Relaxed point defects in B2Be2O5 (P21)

Each is one defect in a periodic cell, named by the atoms that it adds and removes. Nearby atoms may have rearranged, and its site needn't be the most stable one. Unless it was free, the lattice is the bulk crystal's, which may come from another functional.

One O vacancy (B24Be24O59, charge +2), loosely relaxed in r2SCAN:
107
Lattice="-6.8623 0 6.4974 -6.9076 0 -6.5381 4.59 -8.5316 0.0136" pbc="T T T"
O -3.258 -6.916 -5.352
Be -3.061 -8.507 -5.3
O -6.053 -0.263 -5.221
Be -3.976 -6.405 -4.054
Be -3.853 -2.155 -3.991
O -3.991 -4.781 -3.893
B -5.407 -4.277 -3.929
O -8.573 -0.519 -3.906
O -3.977 -0.509 -3.881
B -5.393 -0.077 -3.932
O -5.35 -7.09 -3.658
O -5.318 -2.819 -3.651
O -0.712 -7.085 -3.566
B -1.744 -6.345 -3.078
O -6.191 -4.953 -2.899
O -1.631 -4.979 -2.942
O -6.187 -0.691 -2.891
O -2.962 -6.915 -2.736
O -7.528 -2.645 -2.665
O -2.939 -2.64 -2.658
B -6.106 -6.415 -2.603
Be -7.646 -4.275 -2.556
Be -3.118 -4.249 -2.571
B -6.109 -2.164 -2.613
Be -7.663 -0.06 -2.596
Be -3.047 -0.044 -2.565
O -5.425 -6.671 -1.307
Be -3.86 -6.332 -1.26
Be 1.074 -6.331 -1.275
O -10.035 -2.408 -1.323
O -5.439 -2.414 -1.313
O -0.858 -2.418 -1.301
Be -8.419 -6.357 -1.22
O -8.219 -4.787 -1.185
O -3.627 -4.782 -1.187
O 0.928 -4.83 -1.173
Be -8.446 -2.101 -1.25
Be -3.863 -2.077 -1.241
O -8.216 -0.516 -1.196
O -3.648 -0.496 -1.18
O -2.823 -7.046 -0.225
O -12.097 -2.795 -0.179
O -7.492 -2.773 -0.159
O -2.912 -2.774 -0.156
O -7.485 -7.039 -0.132
O 1.706 -7.048 -0.107
B -7.578 -8.521 -0.006
B -6.172 -6.383 -0.02
B 3.04 -6.381 0.007
B -7.574 -4.25 -0.024
B 1.582 -4.258 0.028
B -3.032 -4.223 -0.01
B -10.775 -2.126 -0.047
B -6.172 -2.136 -0.032
B -1.59 -2.125 -0.019
B -7.566 -0.038 -0.022
B -2.998 -0.007 0.01
O -1.683 -4.955 0.147
O -10.865 -4.909 0.098
O -6.259 -4.906 0.117
O -10.861 -0.645 0.11
O -6.251 -0.645 0.111
O -1.685 -0.649 0.127
B -1.821 -6.319 0.358
O -10.139 -2.652 1.132
Be -5.318 -8.492 1.195
O -5.53 -6.915 1.159
O -0.989 -6.929 1.234
Be -9.914 -4.206 1.172
Be -5.32 -4.218 1.198
O -5.538 -2.655 1.151
O -0.964 -2.665 1.158
Be -5.335 -0.009 1.243
O -8.319 -4.532 1.264
O -3.725 -4.544 1.273
O 0.845 -4.549 1.297
Be -0.724 -4.213 1.251
O -3.745 -0.273 1.281
O -8.301 -0.241 1.256
Be -6.08 -6.395 2.526
B -7.645 -4.248 2.539
Be -6.106 -2.156 2.535
Be -1.537 -2.159 2.541
O -6.247 -4.775 2.625
O -1.651 -4.781 2.648
B -3.07 -4.274 2.6
O -6.239 -0.519 2.632
B -7.65 -0.024 2.583
B -3.09 -0.032 2.596
Be -1.5 -6.413 2.668
O -2.97 -7.082 2.887
O -7.58 -2.822 2.861
O -2.996 -2.824 2.875
O -3.869 -4.954 3.619
O -8.456 -0.691 3.597
O -3.872 -0.693 3.625
O -5.185 -6.915 3.86
O -0.611 -6.918 3.917
B -3.742 -6.407 3.904
Be -5.334 -4.266 3.942
O -5.209 -2.649 3.862
B -8.376 -2.154 3.889
B -3.786 -2.156 3.911
Be -5.326 -0.033 3.979
O -3.107 -6.668 5.219
Be -6.129 -2.089 5.282
O -5.911 -0.522 5.353

One Be vacancy (B24Be23O60, charge -2), relaxed in r2SCAN:
107
Lattice="-6.8623 0 6.4974 -6.9076 0 -6.5381 4.59 -8.5316 0.0136" pbc="T T T"
O -3.279 -6.927 -5.362
Be -3.095 -8.517 -5.228
O -6.067 -0.278 -5.242
Be -8.416 -2.096 -3.977
Be -3.846 -2.148 -3.99
O -8.624 -0.548 -4.021
Be -3.812 -6.474 -3.933
O -3.965 -4.778 -3.903
B -5.377 -4.282 -3.934
O -3.926 -0.507 -3.912
B -5.414 -0.042 -3.898
O -5.315 -7.093 -3.659
O -5.292 -2.837 -3.655
O -0.721 -7.088 -3.629
O -6.182 -4.955 -2.915
O -1.558 -4.913 -2.883
O -6.071 -0.724 -2.891
O -2.935 -6.777 -2.651
O -7.514 -2.633 -2.677
O -2.924 -2.648 -2.66
B -6.088 -6.427 -2.63
B -1.555 -6.435 -2.606
Be -7.631 -4.253 -2.571
Be -3.049 -4.318 -2.559
B -6.095 -2.098 -2.634
Be -3.061 -0.028 -2.575
O -5.442 -6.668 -1.322
O -0.854 -6.665 -1.29
Be -8.431 -6.363 -1.254
Be -3.799 -6.441 -1.311
O -10.047 -2.421 -1.334
O -5.432 -2.429 -1.298
O -0.846 -2.424 -1.299
Be -8.436 -2.001 -1.263
Be 0.726 -6.365 -1.228
O -8.211 -4.795 -1.201
O -3.635 -4.791 -1.172
O 0.966 -4.793 -1.172
Be -3.861 -2.098 -1.245
O -3.636 -0.525 -1.196
O -8.37 -0.526 -1.033
O -7.497 -7.044 -0.164
O -12.093 -2.782 -0.18
O -7.497 -2.785 -0.174
O -2.911 -2.775 -0.152
O -2.907 -7.036 -0.133
O 1.679 -7.044 -0.145
B -10.767 -2.123 -0.053
B -6.17 -6.394 -0.045
B -1.606 -6.399 -0.017
B 2.996 -6.4 0.013
B -3.001 -4.263 -0.009
B 1.594 -4.26 0.011
B -7.583 -4.247 -0.025
B -6.186 -2.122 -0.042
B -1.596 -2.119 -0.013
B -12.191 0.001 -0.009
B -7.624 -0.006 -0.035
B -3.006 -0.002 -0.01
O -10.861 -4.912 0.102
O -6.268 -4.91 0.114
O -1.681 -4.906 0.136
O -10.876 -0.652 0.108
O -6.282 -0.655 0.12
O -1.68 -0.643 0.092
O -5.548 -6.923 1.139
O -10.136 -2.664 1.124
Be -5.31 -8.502 1.202
Be -0.75 -8.492 1.201
O -0.963 -6.92 1.169
Be -9.925 -4.236 1.206
Be -5.329 -4.229 1.204
Be -0.742 -4.219 1.223
O -5.552 -2.662 1.151
O -0.96 -2.657 1.158
O -3.768 -0.272 1.247
O -8.324 -4.534 1.267
O -3.737 -4.535 1.288
O 0.851 -4.541 1.287
O -8.319 -0.254 1.34
Be -6.141 -6.434 2.521
Be -1.521 -6.418 2.549
Be -6.116 -2.144 2.523
O -6.234 -4.778 2.617
O -1.65 -4.78 2.642
B -7.659 -4.274 2.579
B -3.067 -4.277 2.594
O -6.238 -0.511 2.638
B -7.661 -0.015 2.6
B -3.04 -0.045 2.573
O -2.977 -7.076 2.902
O -7.575 -2.801 2.852
O -2.99 -2.827 2.877
O -3.867 -4.949 3.623
O -8.439 -0.681 3.649
O -3.874 -0.701 3.602
O -5.201 -6.911 3.853
O -0.612 -6.918 3.871
B -3.782 -6.413 3.913
Be -5.331 -4.288 3.945
O -5.212 -2.653 3.852
B -8.371 -2.151 3.895
B -3.78 -2.151 3.9
Be -5.312 -0.027 3.95
O -3.122 -6.667 5.22
Be -6.123 -2.096 5.27
O -5.903 -0.528 5.33

One Be vacancy (B24Be23O60, charge -1, atomic moments summing to 0.8 μB), loosely relaxed in r2SCAN:
107
Lattice="-6.8623 0 6.4974 -6.9076 0 -6.5381 4.59 -8.5316 0.0136" pbc="T T T"
O -3.274 -6.927 -5.361
Be -3.096 -8.518 -5.229
O -6.062 -0.285 -5.24
Be -3.846 -2.153 -3.979
Be -8.423 -2.095 -3.999
O -8.62 -0.548 -4.001
Be -3.81 -6.472 -3.935
O -3.965 -4.774 -3.898
B -5.375 -4.285 -3.935
O -3.938 -0.508 -3.9
B -5.425 -0.039 -3.891
O -5.314 -7.094 -3.662
O -0.737 -7.092 -3.621
O -5.296 -2.834 -3.649
O -6.177 -4.962 -2.915
O -1.563 -4.913 -2.885
O -6.088 -0.723 -2.872
O -7.52 -2.639 -2.67
O -2.925 -2.645 -2.657
O -2.945 -6.781 -2.637
B -6.089 -6.433 -2.634
B -1.562 -6.426 -2.604
Be -7.627 -4.282 -2.582
Be -3.048 -4.307 -2.559
B -6.084 -2.103 -2.633
Be -3.069 -0.022 -2.563
O -5.434 -6.675 -1.318
O -0.857 -6.665 -1.287
Be -8.435 -6.365 -1.254
Be -3.807 -6.387 -1.32
O -10.014 -2.389 -1.33
O -5.434 -2.429 -1.292
O -0.841 -2.414 -1.305
Be -8.404 -2.154 -1.325
Be 0.729 -6.36 -1.223
O -8.211 -4.791 -1.199
O -3.638 -4.774 -1.168
O 0.966 -4.787 -1.167
Be -3.852 -2.095 -1.242
O -3.641 -0.523 -1.191
O -8.35 -0.541 -1.076
O -7.498 -7.043 -0.162
O -12.074 -2.779 -0.181
O -7.503 -2.79 -0.173
O -2.918 -7.054 -0.149
O 1.678 -7.045 -0.142
O -2.909 -2.77 -0.148
B -7.599 -8.523 0.007
B -6.172 -6.397 -0.04
B -1.597 -6.39 -0.027
B 2.998 -6.404 0.01
B -7.581 -4.269 -0.014
B -2.999 -4.252 -0.004
B 1.603 -4.264 0.014
B -10.762 -2.124 -0.041
B -6.187 -2.136 -0.047
B -1.593 -2.114 -0.018
B -2.998 -0.001 -0.011
B -3.007 -8.498 0.061
O -10.852 -4.914 0.101
O -6.263 -4.915 0.112
O -1.684 -4.91 0.134
O -10.847 -0.64 0.107
O -6.306 -0.643 0.093
O -1.675 -0.641 0.087
O -10.129 -2.656 1.131
O -5.559 -2.65 1.143
Be -0.735 -8.487 1.199
O -5.553 -6.917 1.153
O -0.979 -6.925 1.16
Be -9.926 -4.239 1.212
Be -5.33 -4.227 1.208
Be -0.738 -4.216 1.215
O -0.954 -2.655 1.152
O -3.767 -0.271 1.246
Be -5.36 -8.486 1.256
O -8.324 -4.536 1.266
O -3.74 -4.532 1.286
O 0.855 -4.539 1.287
O -8.34 -0.258 1.301
Be -6.154 -6.426 2.534
Be -1.525 -6.417 2.546
Be -6.12 -2.149 2.526
O -6.235 -4.775 2.619
O -1.65 -4.782 2.639
B -7.658 -4.275 2.58
B -3.068 -4.28 2.592
O -6.245 -0.511 2.616
B -7.659 -0.014 2.608
B -3.037 -0.04 2.567
O -2.989 -7.083 2.886
O -7.576 -2.803 2.852
O -2.987 -2.829 2.885
O -3.864 -4.953 3.62
O -8.451 -0.682 3.623
O -3.875 -0.697 3.596
O -5.207 -6.911 3.854
O -0.615 -6.918 3.865
B -3.79 -6.415 3.913
Be -5.328 -4.29 3.949
O -5.204 -2.65 3.851
B -8.373 -2.153 3.893
B -3.784 -2.142 3.886
Be -5.314 -0.023 3.95
O -3.12 -6.672 5.213
Be -6.117 -2.092 5.276
O -5.89 -0.525 5.333

One B vacancy (B23Be24O60, charge -3), loosely relaxed in r2SCAN:
107
Lattice="-6.8623 0 6.4974 -6.9076 0 -6.5381 4.59 -8.5316 0.0136" pbc="T T T"
O -3.233 -6.752 -5.358
O -6.025 -0.367 -5.097
Be -3.833 -6.485 -4.021
Be -8.441 -2.082 -4.016
Be -3.862 -2.132 -3.98
O -4.002 -4.772 -3.863
B -5.405 -4.273 -3.921
B -5.459 -0.059 -3.944
O -3.934 -0.519 -3.838
O -8.672 -0.565 -3.746
O -5.329 -7.091 -3.633
O -0.72 -7.079 -3.582
O -5.319 -2.814 -3.613
O -6.212 -4.946 -2.905
O -1.62 -4.949 -2.887
O -6.18 -0.692 -2.792
O -7.534 -2.65 -2.655
O -2.948 -6.917 -2.632
B -6.12 -6.423 -2.617
B -1.528 -6.429 -2.598
Be -7.666 -4.272 -2.569
Be -3.085 -4.286 -2.562
O -2.945 -2.651 -2.638
B -6.121 -2.137 -2.592
Be -7.676 -0.043 -2.609
Be -3.082 -0.029 -2.54
O -5.46 -6.658 -1.31
O -0.869 -6.658 -1.268
O -10.039 -2.436 -1.342
O -5.456 -2.434 -1.274
O -0.889 -2.445 -1.286
Be -8.468 -2.079 -1.262
Be -3.867 -6.376 -1.249
Be 0.744 -6.374 -1.193
Be -8.463 -6.339 -1.202
O -3.639 -4.802 -1.176
O 0.926 -4.791 -1.163
O -8.242 -4.747 -1.192
Be -3.872 -2.076 -1.221
O -8.234 -0.516 -1.17
O -3.693 -0.508 -1.17
O -12.108 -2.756 -0.189
O -2.929 -7.036 -0.13
O 1.681 -7.046 -0.11
O -7.531 -6.923 -0.142
O -2.955 -2.791 -0.143
O -7.523 -2.75 -0.147
B -3.02 -8.523 0.012
B -6.243 -6.377 -0.022
B -1.613 -6.384 -0.001
B -7.601 -4.235 -0.009
B -3.022 -4.248 0.002
B 1.58 -4.22 0
B -10.769 -2.091 -0.027
B -6.2 -2.115 -0.014
B -1.628 -2.067 0.016
B -2.97 -0.015 0.026
Be -7.718 -8.524 0.058
B 3.011 -6.389 0.051
O -10.896 -4.854 0.064
O -6.273 -4.865 0.116
O -1.706 -4.907 0.148
O -10.781 -0.683 0.087
O -1.753 -0.682 0.106
O -6.282 -0.636 0.127
Be -5.387 -8.511 1.21
Be -0.743 -8.491 1.238
O -5.577 -6.913 1.156
O -0.982 -6.915 1.178
Be -9.963 -4.269 1.201
Be -5.354 -4.223 1.223
Be -0.76 -4.203 1.226
O -10.164 -2.69 1.158
O -5.576 -2.651 1.17
O -1.001 -2.669 1.175
O -8.334 -4.512 1.274
O -3.766 -4.546 1.288
O 0.834 -4.516 1.303
O -8.342 -0.265 1.284
O -3.766 -0.273 1.309
Be -6.155 -6.446 2.54
Be -1.545 -6.422 2.568
O -6.268 -4.786 2.63
B -7.686 -4.285 2.581
B -3.096 -4.274 2.599
Be -6.131 -2.147 2.557
O -6.268 -0.512 2.601
B -7.681 -0.026 2.587
B -3.083 -0.048 2.629
O -1.679 -4.784 2.651
O -3.01 -7.087 2.886
O -7.595 -2.82 2.874
O -3.013 -2.827 2.868
O -3.896 -4.95 3.617
O -8.46 -0.689 3.629
O -3.944 -0.703 3.63
O -5.22 -2.679 3.838
O -5.211 -6.909 3.875
O -0.633 -6.905 3.866
B -3.795 -6.416 3.929
B -8.384 -2.154 3.92
B -3.813 -2.156 3.907
Be -5.356 -4.287 3.96
Be -5.373 -0.029 3.978
O -3.137 -6.64 5.21
O -6.002 -0.541 5.232
Be -6.181 -2.036 5.315

One B vacancy (B23Be24O60, charge -2, atomic moments summing to 0.9 μB), loosely relaxed in r2SCAN:
107
Lattice="-6.8623 0 6.4974 -6.9076 0 -6.5381 4.59 -8.5316 0.0136" pbc="T T T"
O -3.193 -6.795 -5.356
O -5.917 -0.366 -5.133
Be -3.829 -6.487 -4.02
Be -3.855 -2.163 -3.961
O -4.001 -4.778 -3.864
B -5.406 -4.282 -3.924
B -5.383 -0.025 -3.853
O -8.668 -0.565 -3.752
O -3.956 -0.522 -3.823
O -5.322 -7.088 -3.637
O -0.726 -7.093 -3.585
O -5.327 -2.81 -3.624
O -1.618 -4.956 -2.891
O -6.209 -4.945 -2.903
O -6.199 -0.678 -2.832
O -7.533 -2.641 -2.654
O -2.947 -6.916 -2.633
B -6.119 -6.421 -2.624
B -1.535 -6.421 -2.584
Be -7.666 -4.265 -2.574
Be -3.086 -4.293 -2.557
O -2.95 -2.656 -2.64
B -6.127 -2.141 -2.596
Be -7.709 -0.034 -2.598
Be -3.057 -0.028 -2.51
O -5.463 -6.657 -1.307
O -0.869 -6.663 -1.271
O -0.884 -2.452 -1.29
O -10.054 -2.401 -1.318
O -5.46 -2.416 -1.287
Be -8.469 -2.074 -1.253
Be -3.871 -6.367 -1.242
Be 0.75 -6.38 -1.177
Be -8.463 -6.306 -1.235
O -3.645 -4.798 -1.173
O 0.93 -4.8 -1.157
O -8.245 -4.726 -1.194
Be -3.868 -2.078 -1.209
O -8.25 -0.508 -1.162
O -3.687 -0.51 -1.163
O -7.543 -6.898 -0.163
O -12.123 -2.776 -0.179
Be -7.721 -8.452 -0.062
O 1.699 -7.058 -0.099
O -2.935 -7.036 -0.13
O -2.952 -2.795 -0.135
O -7.526 -2.745 -0.145
B -3.019 -8.518 0.015
B -6.245 -6.36 -0.03
B -1.616 -6.384 0
B 3.028 -6.41 0.042
B -3.019 -4.25 0.006
B 1.578 -4.25 0.012
B -7.599 -4.227 -0.007
B -10.801 -2.128 -0.016
B -6.205 -2.11 -0.018
B -1.625 -2.074 0.013
B -2.956 -0.027 0.037
O -10.885 -4.878 0.084
O -6.27 -4.862 0.114
O -1.703 -4.908 0.146
O -10.867 -0.697 0.149
O -1.737 -0.689 0.11
O -6.285 -0.633 0.121
Be -5.374 -8.493 1.212
Be -0.739 -8.489 1.23
O -5.593 -6.915 1.153
O -0.98 -6.914 1.174
Be -9.954 -4.273 1.208
Be -5.348 -4.211 1.218
Be -0.763 -4.204 1.229
O -10.171 -2.692 1.161
O -0.992 -2.663 1.178
O -5.575 -2.643 1.163
O -8.333 -4.514 1.274
O -3.765 -4.542 1.292
O 0.831 -4.527 1.305
O -8.358 -0.264 1.281
O -3.761 -0.279 1.31
Be -6.142 -6.427 2.542
Be -6.138 -2.149 2.549
Be -1.549 -2.089 2.525
Be -1.546 -6.417 2.56
O -6.268 -4.787 2.632
B -7.684 -4.284 2.58
B -3.098 -4.274 2.604
O -6.277 -0.514 2.592
B -7.685 -0.023 2.584
B -3.082 -0.047 2.626
O -1.681 -4.779 2.651
O -3.012 -7.086 2.886
O -7.6 -2.822 2.875
O -3.018 -2.826 2.888
O -3.895 -4.954 3.621
O -8.467 -0.697 3.619
O -3.947 -0.7 3.628
O -5.227 -2.679 3.845
O -5.216 -6.916 3.874
O -0.632 -6.901 3.858
B -3.797 -6.417 3.928
B -8.387 -2.163 3.923
B -3.824 -2.149 3.91
Be -5.383 -0.026 3.946
Be -5.354 -4.293 3.965
O -3.128 -6.648 5.209
O -6.008 -0.549 5.207
Be -6.176 -2.057 5.285

One interstitial O atom (B24Be24O61, charge -2), loosely relaxed in r2SCAN:
109
Lattice="-6.8623 0 6.4974 -6.9076 0 -6.5381 4.59 -8.5316 0.0136" pbc="T T T"
Be -3.04 -8.484 -5.297
O -3.269 -6.923 -5.319
O -6.035 -0.257 -5.268
O -2.816 -3.74 -4.029
Be -3.632 -2.353 -4.004
Be -8.428 -2.157 -3.99
B -5.33 -0.038 -3.957
Be -3.91 -6.537 -3.924
B -5.447 -4.406 -3.855
O -8.576 -0.534 -3.885
O -3.927 -0.52 -3.935
O -5.395 -7.175 -3.648
O -0.667 -7.118 -3.63
O -5.231 -2.918 -3.617
O -4.306 -5.148 -3.542
O -6.377 -5.004 -2.913
O -6.144 -0.734 -2.948
O -1.532 -5.029 -2.839
O -7.5 -2.655 -2.688
O -2.891 -6.992 -2.642
B -6.16 -6.453 -2.621
B -1.459 -6.44 -2.618
Be -3.166 -4.416 -2.648
Be -7.72 -4.277 -2.598
B -6.033 -2.191 -2.64
Be -7.603 -0.059 -2.571
Be -3.06 -0.02 -2.559
O -2.926 -2.357 -2.41
O -10.037 -2.364 -1.442
O -5.441 -6.686 -1.342
O -0.816 -6.695 -1.273
Be -3.838 -6.345 -1.265
O -5.405 -2.382 -1.3
Be -8.428 -2.092 -1.27
Be -8.45 -6.33 -1.247
Be 0.771 -6.339 -1.217
O -8.223 -4.766 -1.212
O -3.612 -4.775 -1.151
O -0.828 -2.366 -1.238
Be -3.82 -2.013 -1.174
O -8.204 -0.531 -1.187
O 1.007 -4.774 -1.146
O -3.666 -0.418 -1.132
O -7.509 -6.994 -0.172
O -2.896 -7.033 -0.155
O -7.456 -2.774 -0.208
O -12.072 -2.732 -0.182
B -10.766 -2.003 -0.188
B -7.602 -8.468 -0.051
O 1.696 -6.987 -0.076
B -7.489 -4.262 -0.064
O -2.898 -2.751 -0.059
B -2.989 -8.512 0.006
B 1.588 -8.469 0.036
B -6.155 -6.379 -0.048
B -1.571 -6.384 -0.023
O -6.183 -4.9 0.041
B -2.983 -4.245 0.01
B 1.617 -4.223 0.04
B -6.159 -2.119 -0.035
B -1.583 -2.104 0.023
O -10.875 -0.537 -0.015
B 3.016 -6.348 0.063
O -1.653 -4.898 0.127
O -6.265 -0.634 0.119
O -10.833 -4.859 0.187
O -1.683 -0.614 0.15
Be -9.738 -3.995 0.949
O -9.996 -2.426 0.851
O -5.54 -6.93 1.119
O -8.22 -4.568 1.132
Be -5.348 -8.507 1.194
Be -0.748 -8.499 1.232
O -0.962 -6.924 1.174
Be -0.721 -4.215 1.217
O -5.558 -2.657 1.153
O -0.92 -2.635 1.184
O -3.717 -4.561 1.28
O 0.847 -4.536 1.297
Be -5.335 -4.264 1.273
O -3.749 -0.289 1.273
O -8.318 -0.241 1.277
Be -6.075 -6.352 2.513
Be -1.534 -6.406 2.544
B -8.293 -4.067 2.525
Be -6.177 -2.217 2.533
B -3.069 -8.514 2.601
O -5.993 -4.815 2.602
O -1.666 -4.769 2.607
B -3.079 -4.296 2.572
O -6.257 -0.516 2.61
B -3.116 -0.054 2.59
O -3.003 -2.818 2.815
O -2.982 -7.049 2.885
O -7.637 -2.776 2.92
O -3.921 -0.715 3.582
O -3.786 -4.929 3.677
O -8.408 -0.591 3.657
O -5.224 -2.647 3.844
B -3.816 -2.163 3.83
O -0.668 -6.952 3.883
O -5.174 -6.899 3.888
B -3.771 -6.391 3.935
Be -5.332 -4.308 3.911
Be -5.374 -0.039 3.931
B -8.393 -2.056 3.99
O -3.119 -6.643 5.261
Be -6.12 -2.086 5.276
O -5.94 -0.5 5.316

One interstitial O atom (B24Be24O61, charge -1, atomic moments summing to 0.9 μB), loosely relaxed in r2SCAN:
109
Lattice="-6.8623 0 6.4974 -6.9076 0 -6.5381 4.59 -8.5316 0.0136" pbc="T T T"
Be -3.036 -8.48 -5.298
O -3.265 -6.908 -5.324
O -6.036 -0.25 -5.26
O -2.93 -3.851 -4.113
Be -3.711 -2.305 -4.036
Be -8.43 -2.15 -3.996
Be -3.864 -6.526 -3.927
B -5.465 -4.345 -3.883
O -8.57 -0.521 -3.888
O -3.94 -0.539 -3.923
B -5.345 -0.029 -3.95
O -5.354 -7.135 -3.648
O -0.673 -7.105 -3.623
O -4.238 -5.057 -3.557
O -5.254 -2.887 -3.639
O -6.32 -4.989 -2.91
O -6.154 -0.719 -2.936
O -1.561 -5.007 -2.834
O -7.501 -2.648 -2.689
O -2.899 -6.972 -2.635
B -6.142 -6.453 -2.618
B -1.469 -6.441 -2.601
Be -7.7 -4.273 -2.599
B -6.052 -2.169 -2.633
Be -7.613 -0.049 -2.566
Be -3.066 -0.008 -2.559
Be -3.086 -4.253 -2.473
B -1.543 -2.093 -2.524
O -2.942 -2.492 -2.425
O -10.041 -2.361 -1.435
O -5.435 -6.686 -1.337
O -0.82 -6.684 -1.272
Be -8.44 -6.337 -1.253
O -5.41 -2.387 -1.308
O -0.831 -2.382 -1.261
Be -8.428 -2.088 -1.273
Be -3.835 -6.353 -1.237
Be 0.768 -6.334 -1.217
O -8.207 -4.77 -1.219
Be -3.83 -2.031 -1.164
O -8.204 -0.529 -1.185
O -3.623 -4.781 -1.109
O 0.991 -4.765 -1.149
O -3.645 -0.453 -1.145
O -7.505 -6.994 -0.17
O -7.455 -2.781 -0.21
O -12.061 -2.73 -0.179
B -10.756 -1.993 -0.182
O -2.893 -7.038 -0.144
O 1.697 -6.997 -0.09
B -7.468 -4.265 -0.078
O -2.897 -2.753 -0.053
B -7.603 -8.467 -0.046
B -2.988 -8.517 0.01
B 1.597 -8.48 0.029
B -6.154 -6.382 -0.042
B -1.572 -6.388 -0.01
B 3.015 -6.358 0.043
O -6.175 -4.902 0.049
B 1.615 -4.217 0.022
B -6.16 -2.12 -0.033
B -1.58 -2.106 0.019
O -10.875 -0.538 -0.002
O -10.839 -4.864 0.15
O -1.654 -4.902 0.142
B -2.985 -4.249 0.052
O -6.263 -0.638 0.12
O -1.673 -0.618 0.147
Be -9.725 -4.004 0.836
O -9.968 -2.421 0.865
O -5.542 -6.93 1.128
O -8.229 -4.584 1.115
Be -5.34 -8.501 1.192
Be -0.746 -8.504 1.235
O -0.958 -6.928 1.18
Be -0.723 -4.215 1.222
O -5.558 -2.661 1.151
O -0.916 -2.636 1.178
O -3.714 -4.56 1.305
O 0.859 -4.532 1.299
Be -5.333 -4.265 1.283
O -3.74 -0.275 1.273
O -8.319 -0.248 1.277
Be -6.074 -6.351 2.519
Be -1.535 -6.413 2.547
B -8.283 -4.139 2.499
Be -6.194 -2.23 2.523
O -6.019 -4.81 2.608
O -1.652 -4.77 2.621
B -3.073 -4.294 2.596
O -6.27 -0.535 2.621
B -7.669 -0.003 2.589
B -3.1 -0.038 2.584
O -2.999 -2.816 2.825
O -2.981 -7.07 2.898
O -7.709 -2.813 2.868
O -3.913 -0.699 3.578
O -8.448 -0.64 3.641
O -3.787 -4.934 3.688
O -5.234 -2.642 3.84
B -3.817 -2.152 3.829
O -5.177 -6.903 3.888
O -0.645 -6.942 3.877
B -3.77 -6.398 3.935
Be -5.334 -4.307 3.911
Be -5.371 -0.038 3.931
O -3.111 -6.651 5.258
Be -6.117 -2.081 5.273
O -5.937 -0.498 5.319

One interstitial Be atom (B24Be25O60, charge +2), loosely relaxed in r2SCAN:
109
Lattice="-6.8623 0 6.4974 -6.9076 0 -6.5381 4.59 -8.5316 0.0136" pbc="T T T"
O -3.281 -6.915 -5.379
Be -3.063 -8.489 -5.327
O -6.057 -0.265 -5.251
Be -3.862 -6.427 -3.994
O -3.974 -4.765 -3.904
B -5.41 -4.287 -3.947
Be -3.9 -2.132 -3.942
O -8.569 -0.509 -3.922
O -3.98 -0.503 -3.896
B -5.411 -0.005 -3.945
O -5.319 -7.081 -3.657
O -5.321 -2.813 -3.657
O -0.731 -7.074 -3.642
O -6.193 -4.946 -2.915
O -1.603 -4.929 -2.896
O -6.196 -0.68 -2.914
O -2.943 -6.898 -2.659
O -7.537 -2.643 -2.665
O -2.955 -2.625 -2.659
B -6.111 -6.411 -2.632
B -1.523 -6.418 -2.605
Be -7.658 -4.293 -2.597
Be -3.076 -4.28 -2.554
B -6.124 -2.136 -2.637
Be -7.658 -0.001 -2.619
Be 1.491 -8.52 -2.532
Be -8.442 -2.083 -1.361
O -5.455 -6.668 -1.319
O -0.875 -6.665 -1.3
Be -8.45 -6.366 -1.272
O -10.029 -2.39 -1.343
O -5.486 -2.409 -1.305
O -0.852 -2.418 -1.348
Be -3.868 -6.355 -1.246
Be 0.719 -6.342 -1.216
O -8.23 -4.772 -1.2
O -3.646 -4.787 -1.185
O 0.95 -4.767 -1.161
Be -3.871 -2.084 -1.226
O -8.209 -0.523 -1.229
O -3.663 -0.518 -1.181
O -7.502 -7.032 -0.166
O -2.917 -2.773 -0.162
B -2.967 -8.507 -0.079
O -2.935 -7.06 -0.132
O 1.674 -7.038 -0.148
O -12.051 -2.761 -0.145
O -7.59 -2.706 -0.057
B -10.768 -2.091 -0.095
B -7.601 -8.51 -0.016
B 1.584 -8.518 0.001
B -6.182 -6.392 -0.047
B -1.602 -6.378 -0.016
B 2.988 -6.396 -0.022
B -7.605 -4.324 -0.022
B -3.009 -4.253 -0.01
B 1.592 -4.255 0.015
B -6.14 -2.079 -0.037
B -1.609 -2.121 -0.025
O -10.863 -4.903 0.088
O -6.286 -4.892 0.109
O -1.7 -4.909 0.123
O -10.855 -0.636 0.097
O -6.26 -0.619 0.107
O -1.687 -0.645 0.104
O -5.539 -6.912 1.142
O -0.958 -2.654 1.137
O -9.995 -2.609 1.139
O -5.552 -2.634 1.139
Be -5.374 -8.462 1.214
Be -0.718 -8.452 1.208
O -0.962 -6.906 1.156
Be -9.959 -4.316 1.214
Be -5.325 -4.217 1.192
Be -0.748 -4.227 1.203
O -8.349 -4.57 1.254
O -3.751 -4.53 1.271
O 0.848 -4.533 1.287
Be -8.424 -2.147 1.261
O -8.347 -0.448 1.261
O -3.741 -0.267 1.273
Be -6.128 -6.412 2.527
Be -1.535 -6.407 2.531
Be -6.048 -2.123 2.54
Be -1.548 -2.146 2.506
O -1.669 -4.775 2.631
O -6.273 -4.749 2.617
B -7.681 -4.341 2.559
B -3.087 -4.28 2.578
O -6.254 -0.508 2.638
B -3.08 -0.01 2.577
O -7.692 -2.738 2.697
B -7.641 0.001 2.653
O -3.024 -7.094 2.84
O -3.006 -2.812 2.859
O -3.885 -4.95 3.602
O -8.477 -0.662 3.629
O -3.878 -0.683 3.606
O -5.228 -6.895 3.848
O -0.629 -6.903 3.863
B -3.81 -6.407 3.894
O -5.223 -2.642 3.853
B -8.415 -2.114 3.916
B -3.793 -2.138 3.876
Be -5.333 -4.285 3.958
Be -5.32 -0.004 3.966
O -3.133 -6.666 5.188
Be -6.122 -2.087 5.285
O -5.905 -0.521 5.334
